Relaxed point defects in AgCd2AlTe4 (I-42m)

Each is one defect in a periodic cell, named by the atoms that it adds and removes. Nearby atoms may have rearranged, and its site needn't be the most stable one. Unless it was free, the lattice is the bulk crystal's, which may come from another functional.

One interstitial O atom (Ag12Al12Cd24OTe48, charge +1, atomic moments summing to 0.7 μB), relaxed in r2SCAN+rVV10:
97
Lattice="-9.6457 -9.6457 -6.2629 9.6457 -9.6457 -6.2629 6.4305 -6.4305 12.5257" pbc="T T T"
Cd -0.006 -16.109 -9.357
Te 1.551 -17.763 -7.697
Te -1.547 -14.403 -7.73
Te 4.899 -14.403 -7.686
Ag -3.212 -16.066 -6.252
Al -0.016 -12.865 -6.251
Ag 3.312 -22.435 -6.152
Ag 3.217 -16.071 -6.225
Al 6.294 -12.702 -6.244
Ag -3.204 -9.652 -6.242
Ag 9.64 -9.642 -6.231
O 7.075 -13.436 -4.915
Te 4.703 -11.129 -4.871
Te 4.915 -17.743 -4.76
Te 1.526 -14.397 -4.779
Te -1.536 -11.324 -4.767
Te -4.872 -7.983 -4.755
Te 7.962 -7.972 -4.776
Te 1.492 -7.911 -4.743
Te 8.348 -14.778 -4.343
Cd 3.262 -12.834 -3.192
Cd 6.386 -9.684 -3.17
Cd 3.207 -19.293 -3.134
Cd 0 -16.086 -3.126
Cd -3.207 -12.872 -3.113
Cd -6.441 -9.65 -3.121
Cd 0.026 -9.673 -3.096
Cd -3.212 -6.405 -3.111
Cd 3.238 -6.432 -3.098
Cd 6.432 -16.277 -2.902
Cd 9.86 -12.89 -2.882
Te 4.746 -20.974 -1.463
Te 1.675 -17.623 -1.461
Te -1.663 -14.538 -1.456
Te 4.759 -14.53 -1.488
Te -4.732 -11.168 -1.455
Te 1.702 -11.215 -1.454
Te 8.101 -11.2 -1.501
Te -1.666 -8.103 -1.464
Te 1.669 -4.737 -1.47
Te 4.771 -8.114 -1.449
Te 8.196 -17.754 -1.302
Ag 0.011 -19.292 0.017
Al -3.186 -16.083 0.011
Al 3.21 -16.063 -0.011
Ag 0.006 -12.865 0.019
Ag 6.439 -12.869 -0.008
Al 3.24 -9.672 0.001
Al 9.621 -9.657 -0.006
Al -3.194 -9.637 0.023
Ag 0.084 -6.493 -0.045
Al 3.203 -3.22 0.029
Ag 6.381 -19.375 0.099
Al 9.694 -16.108 0.099
Te 8.119 -21.013 1.508
Te -1.656 -17.616 1.489
Te 4.744 -17.6 1.466
Te -4.69 -14.535 1.511
Te 1.683 -14.541 1.484
Te 8.11 -14.54 1.475
Te -1.663 -11.186 1.488
Te 4.78 -11.201 1.476
Te 11.166 -11.181 1.478
Te 1.713 -8.14 1.502
Te 8.102 -8.11 1.472
Te 4.753 -4.755 1.485
Te 1.649 -1.701 1.51
Te 11.211 -17.643 1.569
Cd 3.214 -19.284 3.137
Cd 6.422 -16.065 3.138
Cd 3.246 -12.878 3.137
Cd 9.624 -12.851 3.142
Cd 6.447 -9.656 3.139
Cd 3.268 -6.463 3.148
Cd 9.64 -19.333 3.182
Cd 0.023 -16.086 3.154
Cd 12.911 -16.057 3.155
Cd -3.168 -12.856 3.189
Cd 0.04 -9.696 3.154
Te 1.54 -17.766 4.827
Te 7.935 -17.764 4.784
Te -1.516 -14.422 4.829
Te 4.897 -14.405 4.82
Te 11.335 -14.373 4.768
Te 1.574 -11.354 4.82
Te 7.972 -11.319 4.823
Te 4.924 -7.991 4.824
Te 1.711 -4.973 4.978
Ag 9.482 -15.909 6.153
Al 0.026 -12.883 6.291
Al 12.857 -12.865 6.28
Al 6.403 -12.833 6.286
Ag 3.189 -9.617 6.276
Te 4.866 -11.289 7.743
Te 11.322 -11.323 7.748
Cd 6.415 -9.622 9.393
Te 4.761 -8.091 11.082

One interstitial S atom (Ag6Al6Cd12STe24, charge -2), relaxed in r2SCAN+rVV10:
49
Lattice="3.2152 -9.6457 -6.2629 3.2152 9.6457 -6.2629 9.6457 -3.2152 6.2629" pbc="T T T"
Cd 6.547 -3.208 -9.418
Te 4.932 -1.549 -7.78
Te 11.442 -1.454 -7.834
Te 4.978 4.942 -7.819
Te 7.984 -4.918 -7.719
Te 7.97 1.535 -7.692
Ag 9.699 -3.091 -6.431
Ag 3.328 3.224 -6.406
Al 6.31 -6.411 -6.301
Al 6.421 -0.023 -6.263
Ag 3.321 -3.103 -6.151
Te 7.792 -7.914 -4.864
Te 7.956 -1.603 -4.851
Te 4.816 1.477 -4.853
Te 11.323 -4.64 -4.83
Te 14.455 -1.572 -4.76
Te 11.344 1.505 -4.773
Te 7.967 4.929 -4.842
Te 4.926 8.016 -4.842
Te 4.94 -4.82 -4.744
Cd 6.318 3.271 -3.304
Cd 6.427 -9.601 -3.155
Cd 9.845 -6.541 -3.239
Cd 3.28 -6.434 -3.171
Cd 9.666 -0.099 -3.212
Cd 12.864 -3.155 -3.08
Cd 3.178 0.034 -3.054
Cd 9.743 6.267 -3.052
Cd 6.527 -3.238 -3.035
Cd 12.745 3.263 -3.035
Te 8.112 1.743 -1.854
Te 8.212 -4.905 -1.539
Te 4.824 -1.62 -1.466
Te 1.551 1.727 -1.529
Te 11.142 -1.695 -1.416
Te 11.031 4.565 -1.284
Te 11.3 -8.082 -1.202
Ag 6.556 0.111 -0.103
Ag 12.788 6.36 -0.111
Ag 6.47 -6.424 0.013
Al 9.668 -3.375 0.015
Al 3.259 -3.162 -0.041
Al 9.72 -9.636 0.06
Al 9.314 2.872 0.313
Te 8.107 -1.935 1.431
Te 11.446 1.659 1.436
S 7.988 1.512 1.541
Te 11.207 -4.805 1.571
Cd 9.568 0.095 2.986

One interstitial S atom (Ag6Al6Cd12STe24), relaxed in r2SCAN+rVV10:
49
Lattice="3.2152 -9.6457 -6.2629 3.2152 9.6457 -6.2629 9.6457 -3.2152 6.2629" pbc="T T T"
Cd 9.546 -0.008 -9.396
Cd 6.627 -3.366 -9.177
Te 4.901 -1.579 -7.784
Te 11.331 -1.486 -7.799
Te 4.89 4.959 -7.824
Te 7.891 1.544 -7.731
Te 8.14 -4.985 -7.511
Ag 9.425 -2.779 -6.312
Al 6.317 0.03 -6.277
Ag 9.577 3.225 -6.294
Al 6.387 6.436 -6.25
Al 6.465 -6.481 -6.172
Ag 15.907 -3.345 -6.135
Te 10.979 -4.557 -4.877
Te 11.292 1.556 -4.855
Te 4.895 -4.881 -4.814
Te 14.338 -1.513 -4.781
Te 4.786 1.551 -4.791
Te 7.911 4.88 -4.802
Te 7.974 -7.997 -4.681
Te 7.792 -1.397 -4.671
Te 4.816 7.886 -4.734
S 13.199 -6.754 -4.376
Cd 3.207 -6.416 -3.181
Cd 9.715 -6.394 -3.153
Cd 12.835 -3.304 -3.195
Cd 6.387 3.185 -3.154
Cd 6.412 -3.28 -3.072
Cd 3.2 -0.041 -3.08
Cd 9.673 0.05 -3.14
Te 11.236 -8.139 -1.514
Te 11.142 -1.728 -1.543
Te 8.076 1.678 -1.486
Te 11.094 4.77 -1.527
Te 8.121 -4.785 -1.437
Te 4.761 -1.698 -1.422
Te 1.73 1.459 -1.204
Ag 12.965 -0.107 -0.301
Al 9.304 3.511 -0.099
Al 9.65 -9.612 -0.039
Ag 12.839 -6.418 -0.03
Al 9.63 -3.2 0.013
Ag 6.398 0.043 0.019
Te 11.177 -4.745 1.467
Te 8.132 -1.622 1.468
Te 11.683 1.117 1.821
Cd 6.401 -3.178 3.04
Cd 9.572 -6.403 3.079
Cd 9.744 -0.278 3.353

One interstitial S atom (Ag6Al6Cd12STe24, charge +2, atomic moments summing to 1.3 μB), relaxed in r2SCAN+rVV10:
49
Lattice="3.2152 -9.6457 -6.2629 3.2152 9.6457 -6.2629 9.6457 -3.2152 6.2629" pbc="T T T"
Cd 9.542 0.013 -9.375
Cd 6.392 3.231 -9.406
Cd 6.619 -3.24 -9.152
Te 4.833 -1.533 -7.809
Te 11.328 -1.477 -7.78
Te 4.84 4.936 -7.771
Te 7.908 1.576 -7.715
Te 8.081 -4.987 -7.525
Ag 3.236 -3.179 -6.26
Ag 9.504 -2.917 -6.326
Al 6.324 0.03 -6.321
Al 6.4 6.411 -6.251
Al 6.407 -6.466 -6.123
Ag 15.948 -3.319 -6.146
Te 11.071 -4.672 -4.939
Te 4.857 -4.864 -4.765
Te 7.807 -1.461 -4.773
Te 14.364 -1.478 -4.835
Te 4.813 1.513 -4.759
Te 11.291 1.57 -4.831
Te 7.926 4.88 -4.786
Te 4.831 7.916 -4.76
Te 7.962 -7.99 -4.693
S 13.258 -6.897 -4.408
Cd 12.821 -3.218 -3.257
Cd 9.66 -6.373 -3.151
Cd 9.627 0.019 -3.213
Cd 6.41 3.181 -3.158
Cd 6.401 -3.235 -3.079
Cd 3.203 -0.071 -3.07
Te 11.14 -1.685 -1.557
Te 11.217 -8.054 -1.49
Te 8.063 1.627 -1.508
Te 11.128 4.785 -1.524
Te 8.109 -4.75 -1.447
Te 4.759 -1.691 -1.402
Te 1.698 1.515 -1.249
Ag 12.945 -0.129 -0.212
Al 9.4 3.398 -0.168
Al 9.635 -9.559 -0.051
Ag 6.395 -6.398 -0.015
Al 9.656 -3.2 -0.001
Ag 6.389 0.051 0.038
Te 8.115 -1.629 1.443
Te 11.19 -4.739 1.463
Te 11.758 1.018 1.964
Cd 9.604 -6.392 3.077
Cd 6.397 -3.175 3.059
Cd 9.566 -0.276 3.391

One interstitial S atom (Ag6Al6Cd12STe24, charge -1, atomic moments summing to 0.7 μB), loosely relaxed in r2SCAN+rVV10:
49
Lattice="3.2152 -9.6457 -6.2629 3.2152 9.6457 -6.2629 9.6457 -3.2152 6.2629" pbc="T T T"
Cd 6.549 -3.192 -9.403
Cd 9.618 0.023 -9.393
Te 4.931 -1.541 -7.775
Te 11.427 -1.469 -7.828
Te 4.992 4.966 -7.789
Te 7.988 -4.91 -7.709
Te 7.971 1.548 -7.695
Ag 9.706 -3.109 -6.402
Ag 3.326 3.247 -6.38
Al 6.317 -6.411 -6.318
Al 6.43 -0.017 -6.267
Ag 3.301 -3.138 -6.201
Te 7.785 -7.933 -4.85
Te 4.924 -4.838 -4.762
Te 11.349 -4.662 -4.809
Te 7.962 -1.596 -4.85
Te 14.453 -1.536 -4.788
Te 4.822 1.478 -4.849
Te 11.351 1.52 -4.773
Te 7.967 4.9 -4.817
Te 4.92 8.017 -4.843
Cd 9.781 -6.493 -3.278
Cd 6.3 3.256 -3.273
Cd 3.264 -6.424 -3.157
Cd 9.692 -0.12 -3.215
Cd 6.507 -3.231 -3.064
Cd 12.894 -3.132 -3.084
Cd 3.181 0.016 -3.076
Cd 12.772 3.26 -3.039
Cd 9.712 6.253 -3.038
Te 8.119 1.712 -1.803
Te 8.181 -4.879 -1.539
Te 1.563 1.703 -1.525
Te 11.165 -1.687 -1.408
Te 4.851 -1.597 -1.447
Te 11.266 -8.063 -1.316
Te 11.048 4.564 -1.295
Ag 12.779 6.364 -0.098
Al 9.703 -9.625 0.023
Ag 6.47 -6.429 0.014
Al 9.671 -3.364 -0.008
Al 3.281 -3.156 -0.006
Ag 6.558 0.1 -0.021
Al 9.364 2.914 0.282
Te 11.205 -4.813 1.541
Te 8.102 -1.945 1.452
S 7.982 1.488 1.469
Te 11.419 1.671 1.465
Cd 9.6 0.051 2.987

One interstitial S atom (Ag6Al6Cd12STe24, charge +1, atomic moments summing to 0.7 μB), relaxed in r2SCAN+rVV10:
49
Lattice="3.2152 -9.6457 -6.2629 3.2152 9.6457 -6.2629 9.6457 -3.2152 6.2629" pbc="T T T"
Cd 9.546 -0.009 -9.375
Cd 6.623 -3.279 -9.16
Te 4.857 -1.549 -7.791
Te 11.335 -1.489 -7.771
Te 4.862 4.947 -7.801
Te 7.897 1.56 -7.735
Te 8.102 -4.992 -7.526
Ag 9.472 -2.876 -6.319
Al 6.311 0.046 -6.303
Ag 9.578 3.238 -6.286
Al 6.39 6.429 -6.262
Al 6.429 -6.488 -6.142
Ag 15.922 -3.328 -6.134
Te 11.002 -4.647 -4.908
Te 4.88 -4.874 -4.799
Te 14.346 -1.505 -4.784
Te 4.799 1.553 -4.782
Te 11.279 1.565 -4.847
Te 7.917 4.889 -4.797
Te 7.974 -8.009 -4.691
Te 7.797 -1.428 -4.745
Te 4.828 7.9 -4.747
S 13.263 -6.757 -4.408
Cd 3.192 -6.401 -3.16
Cd 12.805 -3.259 -3.223
Cd 9.647 0.021 -3.184
Cd 6.423 3.172 -3.151
Cd 9.66 -6.416 -3.121
Cd 6.414 -3.259 -3.086
Cd 3.211 -0.051 -3.086
Te 11.231 -8.114 -1.494
Te 11.127 -1.716 -1.547
Te 8.088 1.649 -1.487
Te 11.123 4.795 -1.546
Te 8.109 -4.766 -1.439
Te 4.765 -1.698 -1.425
Te 1.732 1.464 -1.219
Ag 12.933 -0.111 -0.261
Al 9.372 3.472 -0.155
Al 9.648 -9.591 -0.018
Ag 12.854 -6.408 -0.015
Al 9.634 -3.203 0.019
Ag 6.399 0.035 0.022
Te 11.183 -4.742 1.464
Te 8.134 -1.608 1.466
Te 11.703 1.091 1.892
Cd 6.399 -3.167 3.042
Cd 9.589 -6.406 3.07
Cd 9.687 -0.28 3.392

One interstitial B atom (Ag6Al6BCd12Te24, charge +3), relaxed in r2SCAN+rVV10:
49
Lattice="3.2152 -9.6457 -6.2629 3.2152 9.6457 -6.2629 9.6457 -3.2152 6.2629" pbc="T T T"
Cd 9.508 0.036 -9.479
Cd 6.754 -3.127 -9.116
Te 11.268 -1.378 -7.783
Te 4.892 4.956 -7.757
Te 8.12 -5.027 -7.659
Te 4.855 -1.618 -7.73
Te 7.925 1.545 -7.743
Ag 9.733 -3.147 -6.352
Al 6.452 -0.047 -6.32
Ag 3.562 3.137 -6.269
Al 6.423 6.438 -6.255
Al 6.428 -6.447 -6.205
Ag 3.191 -3.235 -6.193
Ag 15.989 -3.121 -6.215
Te 7.937 -1.64 -4.882
Te 8.021 4.86 -4.866
Te 4.922 -4.857 -4.806
Te 11.299 -4.834 -4.805
Te 14.425 -1.369 -4.784
Te 11.33 1.611 -4.825
Te 4.801 7.946 -4.849
Te 7.944 -7.913 -4.695
Te 4.868 1.315 -4.749
Cd 6.184 3.323 -3.467
Cd 13.221 -3.394 -3.432
Cd 9.642 -0.046 -3.44
Cd 9.669 -6.385 -3.115
Cd 3.273 -6.327 -3.096
Cd 6.456 -3.241 -3.118
Cd 12.821 3.241 -3.124
Cd 3.135 -0.107 -3.047
Cd 9.314 6.28 -2.878
Te 8.12 -4.745 -1.468
Te 4.756 -1.739 -1.478
Te 11.193 4.82 -1.461
Te 11.167 -8.029 -1.437
Te 1.724 1.622 -1.391
Te 11.005 -1.402 -1.284
Te 8.31 1.404 -1.287
Ag 6.457 -6.474 -0.105
Al 9.629 -9.576 -0.016
Al 9.647 -3.275 0.021
Ag 6.133 0.045 0.009
B 9.661 0.003 0.004
Al 9.645 3.301 0.004
Te 8.302 -1.393 1.307
Te 11.019 1.429 1.288
Te 11.165 -4.776 1.483
Cd 9.667 0.002 3.425

One interstitial B atom (Ag6Al6BCd12Te24, charge +1), relaxed in r2SCAN+rVV10:
49
Lattice="3.2152 -9.6457 -6.2629 3.2152 9.6457 -6.2629 9.6457 -3.2152 6.2629" pbc="T T T"
Cd 6.546 -3.111 -9.336
Cd 9.662 0.019 -9.348
Te 8.043 -4.828 -7.672
Te 11.35 -1.477 -7.689
Te 8.023 1.582 -7.687
Te 4.915 4.886 -7.707
Te 4.963 -1.52 -7.646
Al 6.365 -6.388 -6.4
Ag 3.318 -9.492 -6.33
Ag 9.706 -3.149 -6.199
Al 6.512 0.03 -6.203
Ag 3.336 3.188 -6.19
Al 6.414 6.406 -6.2
Ag 3.286 -3.149 -6.148
Al 12.843 0.024 -6.128
Te 7.929 -7.931 -4.869
Te 4.939 -4.922 -4.777
Te 14.434 -1.531 -4.752
Te 4.926 8.061 -4.819
Te 11.429 -4.796 -4.734
Te 8.016 -1.513 -4.706
Te 4.976 1.524 -4.69
Te 11.28 1.565 -4.679
Te 7.994 4.88 -4.74
Cd 9.853 -6.572 -3.247
Cd 3.248 -6.427 -3.106
Cd 6.486 -3.262 -3.121
Cd 3.116 0.105 -3.107
Cd 12.892 3.224 -3.083
Cd 9.606 6.474 -3.089
Cd 12.959 -3.17 -3.021
Cd 9.676 -0.029 -3.016
Cd 6.449 3.227 -3.031
Te 1.539 1.902 -1.671
Te 8.191 -4.855 -1.585
Te 4.64 -1.764 -1.568
Te 11.267 4.868 -1.487
Te 11.252 -1.657 -1.379
Te 11.169 -8.032 -1.249
Te 8.207 1.712 -1.196
Al 9.673 -3.301 -0.114
Ag 6.503 -6.37 0.014
Ag 6.145 -0.245 0.096
Al 9.847 3.385 0.116
B 7.637 1.044 1.075
Te 8.107 -1.726 1.373
Te 11.16 -4.717 1.499
Te 11.357 1.764 1.489
Cd 9.348 0.407 2.901

One interstitial B atom (Ag6Al6BCd12Te24, charge -1), loosely relaxed in r2SCAN+rVV10:
49
Lattice="3.2152 -9.6457 -6.2629 3.2152 9.6457 -6.2629 9.6457 -3.2152 6.2629" pbc="T T T"
Cd 6.388 3.095 -9.441
Cd 9.581 -0.061 -9.321
Cd 6.515 -3.238 -9.142
Te 4.93 4.957 -7.86
Te 4.877 -1.47 -7.716
Te 11.462 -1.284 -7.712
Te 7.949 1.571 -7.674
Te 8.044 -4.911 -7.526
Ag 9.483 -2.682 -6.432
Al 6.417 -6.495 -6.225
Al 6.386 0.06 -6.223
Al 6.37 6.395 -6.216
Ag 9.599 3.196 -6.106
Ag 15.842 -3.303 -6.003
Te 11.024 -4.417 -4.93
Te 4.822 -4.949 -4.841
Te 14.254 -1.417 -4.825
Te 4.773 1.52 -4.774
Te 7.91 -7.987 -4.701
Te 7.819 -1.44 -4.654
Te 11.229 1.468 -4.727
Te 7.886 4.881 -4.715
Te 4.822 7.894 -4.713
Cd 9.606 -6.231 -3.319
Cd 12.846 -3.176 -3.19
Cd 6.377 -3.331 -3.119
Cd 3.191 -0.168 -3.144
Cd 6.312 3.189 -3.102
Cd 12.639 3.195 -3.1
Cd 9.545 0.116 -2.998
Cd 9.515 6.439 -3
Te 11.957 -7.618 -2.586
Te 11.084 -1.724 -1.482
Te 8.059 -4.849 -1.43
Te 4.763 -1.756 -1.406
Te 11.058 4.723 -1.361
Te 7.947 1.724 -1.345
Te 1.742 1.335 -1.198
Ag 12.998 -0.106 -0.351
Al 10 -9.033 -0.217
Ag 12.822 -6.503 -0.102
Al 9.618 -3.292 0.009
Ag 6.372 -0.043 0.106
Al 9.305 3.437 0.151
Te 11.122 -4.899 1.446
Te 8.074 -1.796 1.506
Te 11.74 1.142 1.786
B 9.956 2.36 1.81
Cd 9.869 -0.534 3.226

One interstitial B atom (Ag6Al6BCd12Te24, charge -3), loosely relaxed in r2SCAN+rVV10:
49
Lattice="3.2152 -9.6457 -6.2629 3.2152 9.6457 -6.2629 9.6457 -3.2152 6.2629" pbc="T T T"
Cd 6.99 -3.28 -9.581
Te 5.034 4.882 -7.779
Te 8.064 -4.932 -7.661
Te 11.26 -1.454 -7.732
Te 7.851 1.482 -7.64
Al 6.01 -0.493 -6.579
Al 6.374 -6.408 -6.318
Ag 9.358 -2.849 -6.337
Ag 3.459 2.776 -6.189
Al 12.676 0.037 -6.093
Ag 9.472 3.175 -6.149
Te 5.07 8.277 -4.877
Te 7.992 -7.86 -4.829
Te 4.912 -4.809 -4.844
Te 10.885 -4.572 -4.834
Te 14.326 -1.488 -4.704
Te 7.868 -1.366 -4.672
Te 5.098 1.314 -4.695
Te 7.901 4.985 -4.684
Te 11.184 1.567 -4.583
Cd 3.367 -6.445 -3.165
Cd 12.841 -3.379 -3.183
Cd 6.499 -3.196 -3.116
Cd 3.156 0.119 -3.104
Cd 6.466 3.116 -3.076
Cd 6.478 -9.378 -3.049
Cd 9.616 -6.319 -3.047
Cd 9.684 6.439 -3.002
Cd 9.613 -0.075 -2.892
Cd 12.773 3.249 -2.9
Te 14.029 -5.797 -2.474
Te 1.543 1.854 -1.586
Te 4.75 -1.647 -1.497
Te 10.931 -8.165 -1.358
Te 11.241 -1.841 -1.402
Te 7.995 -4.765 -1.316
Te 8.125 1.699 -1.295
Te 11.006 4.738 -1.269
Ag 12.771 -12.745 -0.099
Ag 12.751 -6.428 -0.078
Al 3.229 -3.141 0.003
Ag 6.425 -0.057 0.042
Al 9.627 -3.259 0.097
Al 9.336 3.271 0.481
Te 12.094 1.896 0.859
Te 11.159 -4.807 1.569
Te 8.139 -1.682 1.565
B 10.248 2.38 2.088
Cd 9.579 0.429 2.885

One interstitial B atom (Ag6Al6BCd12Te24, charge -2, atomic moments summing to 0.5 μB), loosely relaxed in r2SCAN+rVV10:
49
Lattice="3.2152 -9.6457 -6.2629 3.2152 9.6457 -6.2629 9.6457 -3.2152 6.2629" pbc="T T T"
Ag 6.338 -0.072 -12.223
Cd 5.908 -2.979 -9.548
Te 4.989 4.989 -7.852
Te 7.75 -4.677 -7.799
Te 11.538 -1.181 -7.658
Te 7.982 1.565 -7.624
Te 4.74 -1.544 -7.396
Ag 3.605 2.929 -6.723
Ag 9.458 -2.79 -6.578
Al 6.382 -6.357 -6.331
Al 6.404 0.021 -6.192
Al 6.414 6.429 -6.183
Ag 9.671 3.225 -6.112
Te 11.094 -4.356 -4.983
Te 4.74 -4.866 -4.924
Te 7.899 -7.882 -4.823
Te 7.918 -1.469 -4.668
Te 4.915 1.533 -4.678
Te 7.922 4.885 -4.69
Te 14.304 -1.586 -4.589
Te 11.201 1.49 -4.588
Te 4.912 7.906 -4.613
Cd 9.74 -6.262 -3.432
Cd 3.287 -6.51 -3.159
Cd 6.365 -3.327 -3.181
Cd 3.162 -0.122 -3.179
Cd 6.463 -9.582 -3.06
Cd 12.729 3.283 -3.106
Cd 12.809 -3.33 -2.973
Cd 9.514 6.482 -2.969
Cd 9.458 0.129 -2.895
Cd 6.305 3.316 -2.946
Te 12.111 -7.593 -2.717
Te 8.09 -4.911 -1.546
Te 4.765 -1.728 -1.448
Te 11.046 -1.716 -1.443
Te 11.169 4.836 -1.385
Te 1.707 1.415 -1.258
Te 8.057 1.9 -1.238
Al 9.574 -3.345 -0.027
Ag 6.384 0.051 -0.003
Ag 11.781 -7.452 0.068
Al 9.992 -9.225 0.205
Al 9.58 3.543 0.298
Te 11.166 -4.911 1.361
Te 7.959 -1.85 1.391
Te 11.686 0.835 1.541
B 10.411 2.583 1.92
Cd 9.785 -0.593 3.067

One interstitial B atom (Ag6Al6BCd12Te24, atomic moments summing to 0.6 μB), loosely relaxed in r2SCAN+rVV10:
49
Lattice="3.2152 -9.6457 -6.2629 3.2152 9.6457 -6.2629 9.6457 -3.2152 6.2629" pbc="T T T"
Cd 6.505 -3.19 -9.362
Cd 9.605 0.021 -9.352
Te 11.36 -1.489 -7.758
Te 7.973 -4.917 -7.696
Te 4.897 -1.548 -7.735
Te 7.958 1.572 -7.688
Te 4.975 4.976 -7.747
Ag 3.342 3.217 -6.368
Al 6.326 -6.394 -6.276
Ag 9.651 -3.143 -6.346
Al 6.426 -0.006 -6.262
Te 7.844 -7.922 -4.803
Te 4.866 -4.826 -4.775
Te 11.304 -4.761 -4.792
Te 7.931 -1.588 -4.817
Te 14.404 -1.52 -4.783
Te 4.835 1.474 -4.809
Te 11.342 1.565 -4.775
Te 7.978 4.91 -4.759
Te 4.901 8.009 -4.797
Cd 9.713 -6.476 -3.25
Cd 9.711 -0.127 -3.243
Cd 6.306 3.242 -3.228
Cd 3.224 -6.414 -3.14
Cd 12.884 -3.175 -3.085
Cd 6.433 -3.219 -3.05
Cd 3.181 0.003 -3.047
Cd 12.793 3.267 -3.029
Cd 9.683 6.334 -3.007
Te 8.146 1.69 -1.705
Te 11.189 -8.091 -1.468
Te 8.161 -4.803 -1.5
Te 1.584 1.694 -1.465
Te 11.185 -1.671 -1.428
Te 4.841 -1.584 -1.379
Te 11.068 4.611 -1.301
Al 9.661 -9.615 0.018
Ag 6.451 -6.389 0.012
Ag 12.822 -6.391 0.01
Al 9.666 -3.272 0.003
Al 3.272 -3.157 0.041
Ag 12.781 6.379 -0.032
Ag 6.579 0.147 0.07
Al 9.484 2.982 0.282
B 7.972 1.52 0.995
Te 11.172 -4.769 1.538
Te 8.116 -1.781 1.502
Te 11.381 1.613 1.491
Cd 9.631 0.065 3.047

One interstitial B atom (Ag6Al6BCd12Te24, charge +2, atomic moments summing to 0.5 μB), relaxed in r2SCAN+rVV10:
49
Lattice="3.2152 -9.6457 -6.2629 3.2152 9.6457 -6.2629 9.6457 -3.2152 6.2629" pbc="T T T"
Cd 6.489 -3.276 -9.351
Cd 9.55 -0.026 -9.414
Te 4.846 -1.577 -7.78
Te 11.306 -1.475 -7.757
Te 4.923 4.906 -7.76
Te 8.022 -4.97 -7.733
Te 7.941 1.53 -7.737
Ag 9.66 -3.196 -6.336
Al 6.423 -0.043 -6.317
Al 6.445 -6.442 -6.226
Ag 3.238 -3.216 -6.225
Ag 16.039 -3.184 -6.228
Ag 3.451 3.193 -6.24
Al 6.43 6.403 -6.236
Te 7.924 -1.612 -4.858
Te 4.917 -4.884 -4.8
Te 11.286 -4.817 -4.769
Te 14.389 -1.477 -4.792
Te 11.347 1.606 -4.829
Te 8.03 4.885 -4.79
Te 4.828 7.915 -4.817
Te 7.933 -7.965 -4.724
Te 4.928 1.441 -4.749
Cd 9.632 -0.006 -3.398
Cd 12.924 -3.173 -3.168
Cd 6.436 3.195 -3.197
Cd 3.249 -6.413 -3.146
Cd 9.651 -6.43 -3.142
Cd 6.438 -3.241 -3.109
Cd 3.199 -0.041 -3.105
Cd 12.856 3.221 -3.096
Te 8.117 -4.768 -1.473
Te 4.738 -1.731 -1.471
Te 11.19 4.838 -1.513
Te 11.171 -8.044 -1.426
Te 1.721 1.627 -1.408
Te 11.045 -1.473 -1.33
Te 8.269 1.516 -1.327
Ag 6.417 -6.446 -0.057
Al 9.636 -9.612 -0.01
Al 9.658 -3.3 0.014
Ag 6.221 0.026 -0.011
B 9.654 0.02 -0.016
Al 9.647 3.372 0.004
Te 8.265 -1.475 1.341
Te 11.041 1.529 1.328
Te 11.193 -4.778 1.49
Cd 6.375 -3.137 3.138
Cd 9.663 0.003 3.38

One interstitial Fe atom (Ag6Al6Cd12FeTe24, charge +2, atomic moments summing to 3.7 μB), loosely relaxed in r2SCAN+rVV10:
49
Lattice="3.2152 -9.6457 -6.2629 3.2152 9.6457 -6.2629 9.6457 -3.2152 6.2629" pbc="T T T"
Cd 6.436 -3.195 -9.402
Cd 9.501 0.014 -9.388
Te 7.972 -4.936 -7.786
Te 4.881 -1.547 -7.758
Te 11.35 -1.508 -7.763
Te 7.944 1.567 -7.714
Te 4.925 4.907 -7.741
Al 6.402 -6.41 -6.33
Al 6.411 -0.011 -6.282
Ag 3.254 3.239 -6.282
Ag 9.635 3.201 -6.253
Ag 9.55 -3.288 -6.247
Ag 16.056 -3.236 -6.242
Al 12.848 0.009 -6.159
Te 4.888 -4.902 -4.83
Te 11.377 -4.806 -4.841
Te 7.987 -1.524 -4.834
Te 14.422 -1.531 -4.786
Te 4.883 1.526 -4.825
Te 11.301 1.557 -4.767
Te 7.949 4.865 -4.804
Te 4.902 7.955 -4.815
Te 7.993 -7.905 -4.683
Fe 9.564 -9.751 -3.31
Cd 6.403 -3.159 -3.193
Cd 3.255 -0.049 -3.183
Cd 6.438 3.149 -3.156
Cd 3.223 -6.408 -3.138
Cd 9.675 -6.16 -3.124
Cd 12.875 -3.162 -3.096
Cd 9.611 0.008 -3.131
Cd 12.877 3.198 -3.118
Cd 9.646 6.272 -3.13
Te 11.073 -8.174 -1.583
Te 11.177 -1.625 -1.46
Te 8.021 -4.695 -1.444
Te 4.801 -1.64 -1.445
Te 1.716 1.582 -1.442
Te 8.075 1.648 -1.439
Te 11.209 4.722 -1.444
Al 9.685 -3.235 -0.072
Ag 12.861 -6.425 -0.02
Al 3.248 -3.203 -0.021
Al 9.629 3.196 -0.01
Ag 6.438 0.01 0.125
Te 11.156 -4.775 1.442
Te 11.218 1.701 1.441
Te 8.161 -1.666 1.587
Cd 9.868 0.037 3.188
